Relaxed crystal structures

AgOF (Immm), relaxed in r2SCAN+rVV10:
{"group": "Immm", "cell": {"a": 3.004, "b": 3.726, "c": 13.903}, "sites": [["Ag", "4i", 0, 0, 0.1512], ["O", "4g", 0, 0.3344, 0], ["F", "4i", 0, 0, 0.3229]]}

CuNbO3F (P-1), relaxed in r2SCAN+rVV10:
{"group": "P-1", "cell": {"a": 3.762, "b": 6.534, "c": 6.596, "alpha": 66.06, "beta": 86.54, "gamma": 82.12}, "sites": [["Cu", "2i", 0.2199, 0.3577, 0.1896], ["Nb", "2i", 0.2402, 0.1678, 0.7773], ["O", "2i", 0.184, 0.4, 0.8865], ["O", "2i", 0.2327, 0.3158, 0.4851], ["O", "2i", 0.2492, 0.9164, 0.1461], ["F", "2i", 0.3294, 0.8511, 0.7577]]}

Co3O2F4 (P21/c), relaxed in r2SCAN+rVV10:
{"group": "P2_1/c", "cell": {"a": 4.499, "b": 4.564, "c": 10.185, "beta": 115.64}, "sites": [["Co", "2a", 0, 0, 0], ["Co", "4e", 0.2867, 0.0421, 0.3266], ["O", "4e", 0.0321, 0.1755, 0.8364], ["F", "4e", 0.3001, 0.6888, 0], ["F", "4e", 0.3829, 0.2291, 0.167]]}

Li2NiOF2 (P4/nmm), relaxed in r2SCAN+rVV10:
{"group": "P4/nmm", "origin": 2, "cell": {"a": 2.881, "c": 12.146}, "sites": [["Li", "2c", 0.25, 0.25, 0.0797], ["Li", "2c", 0.25, 0.25, 0.7547], ["Ni", "2c", 0.25, 0.25, 0.416], ["O", "2c", 0.25, 0.25, 0.5865], ["F", "2c", 0.25, 0.25, 0.2402], ["F", "2c", 0.25, 0.25, 0.919]]}

Hg3VO2F6 (R-3m), relaxed in r2SCAN+rVV10:
{"group": "R-3m", "cell": {"a": 7.198, "c": 11.263}, "sites": [["Hg", "9d", 0.5, 0, 0.5], ["V", "3b", 0, 0, 0.5], ["O", "6c", 0, 0, 0.1622], ["F", "18h", 0.1198, 0.8802, 0.5959]]}

V4O5F7 (P1), relaxed in r2SCAN+rVV10:
{"group": "P1", "cell": {"a": 5.033, "b": 5.191, "c": 8.637, "alpha": 74.65, "beta": 89.77, "gamma": 60.89}, "sites": [["V", "1a", 0, 0, 0], ["V", "1a", 0.22, 0.531, 0.7505], ["V", "1a", 0.4671, 0.9783, 0.4961], ["V", "1a", 0.7515, 0.4797, 0.2649], ["O", "1a", 0.1219, 0.2505, 0.3355], ["O", "1a", 0.1295, 0.2309, 0.9326], ["O", "1a", 0.1791, 0.7336, 0.8838], ["O", "1a", 0.2968, 0.733, 0.5918], ["O", "1a", 0.6697, 0.757, 0.3826], ["F", "1a", 0.2354, 0.2408, 0.6361], ["F", "1a", 0.2839, 0.7308, 0.1902], ["F", "1a", 0.6311, 0.2536, 0.4419], ["F", "1a", 0.638, 0.2249, 0.8333], ["F", "1a", 0.7271, 0.2345, 0.1358], ["F", "1a", 0.7727, 0.746, 0.0783], ["F", "1a", 0.7851, 0.7406, 0.6876]]}

Li2NiOF2 (I4/mmm), relaxed in r2SCAN+rVV10:
{"group": "I4/mmm", "cell": {"a": 2.864, "c": 12.282}, "sites": [["Ni", "2a", 0, 0, 0], ["O", "2b", 0, 0, 0.5], ["F", "4e", 0, 0, 0.172], ["Li", "4e", 0, 0, 0.3349]]}

CuNbO3F (P-1), relaxed in r2SCAN+rVV10:
{"group": "P-1", "cell": {"a": 4.662, "b": 5.792, "c": 5.077, "alpha": 94.51, "beta": 91.51, "gamma": 86.1}, "sites": [["Cu", "2i", 0.4973, 0.6608, 0.2364], ["Nb", "2i", -0.058, 0.1528, 0.2485], ["F", "2i", 0.2547, 0.3514, 0.432], ["O", "2i", 0.2257, 0.8753, 0.4184], ["O", "2i", 0.7266, 0.3928, 0.0963], ["O", "2i", 0.7759, 0.9027, 0.0544]]}
